Relaxed crystal structures

V5Se4 (I4/m), relaxed in r2SCAN:
{"group": "I4/m", "cell": {"a": 9.504, "c": 3.631}, "sites": [["V", "2a", 0, 0, 0], ["V", "8h", 0.3112, 0.3863, 0], ["Se", "8h", 0.0664, 0.2711, 0]]}

Ti4Se5 (P-1), relaxed in r2SCAN:
{"group": "P-1", "cell": {"a": 5.275, "b": 6.342, "c": 6.389, "alpha": 80.82, "beta": 66.42, "gamma": 65.7}, "sites": [["Ti", "2i", 0.0607, 0.6176, 0.2204], ["Ti", "2i", 0.2666, 0.8137, 0.6031], ["Se", "1a", 0, 0, 0], ["Se", "2i", 0.2303, 0.196, 0.3759], ["Se", "2i", 0.4114, 0.4035, 0.7978]]}

Ti4Se5 (P-1), no spin, relaxed in r2SCAN:
{"group": "P-1", "cell": {"a": 5.201, "b": 6.279, "c": 6.29, "alpha": 81.12, "beta": 67.34, "gamma": 65.44}, "sites": [["Ti", "2i", 0.071, 0.6254, 0.2399], ["Ti", "2i", 0.2403, 0.8341, 0.5848], ["Se", "1a", 0, 0, 0], ["Se", "2i", 0.2511, 0.1998, 0.3591], ["Se", "2i", 0.3895, 0.4179, 0.794]]}

KNi4S4 (I4/m), relaxed in r2SCAN:
{"group": "I4/m", "cell": {"a": 9.047, "c": 3.638}, "sites": [["K", "2a", 0, 0, 0], ["Ni", "8h", 0.2048, 0.3391, 0], ["S", "8h", 0.4187, 0.2194, 0]]}

KCo4S4 (I4/m), relaxed in r2SCAN:
{"group": "I4/m", "cell": {"a": 9.437, "c": 3.752}, "sites": [["K", "2a", 0, 0, 0], ["Co", "8h", 0.2016, 0.3523, 0], ["S", "8h", 0.4102, 0.2238, 0]]}

BaCo4S4 (I4/m), relaxed in r2SCAN:
{"group": "I4/m", "cell": {"a": 9.135, "c": 3.679}, "sites": [["Ba", "2a", 0, 0, 0], ["Co", "8h", 0.2108, 0.3345, 0], ["S", "8h", 0.4211, 0.2161, 0]]}

NaCo4S4 (I4/m), relaxed in r2SCAN:
{"group": "I4/m", "cell": {"a": 9.337, "c": 3.674}, "sites": [["Na", "2a", 0, 0, 0], ["Co", "8h", 0.2016, 0.3471, 0], ["S", "8h", 0.4161, 0.2291, 0]]}

TlCo4S4 (I4/m), relaxed in r2SCAN:
{"group": "I4/m", "cell": {"a": 9.439, "c": 3.8}, "sites": [["Tl", "2a", 0, 0, 0], ["Co", "8h", 0.2053, 0.3568, 0], ["S", "8h", 0.4049, 0.2181, 0]]}

BaCo4Se4 (I4/m), relaxed in r2SCAN:
{"group": "I4/m", "cell": {"a": 9.766, "c": 3.822}, "sites": [["Ba", "2a", 0, 0, 0], ["Co", "8h", 0.2145, 0.3251, 0], ["Se", "8h", 0.4293, 0.2182, 0]]}

NaCo4S4 (I4/m), relaxed in PBE:
{"group": "I4/m", "cell": {"a": 8.945, "c": 3.51}, "sites": [["Na", "2a", 0, 0, 0], ["Co", "8h", 0.2166, 0.3455, 0], ["S", "8h", 0.4168, 0.2112, 0]]}
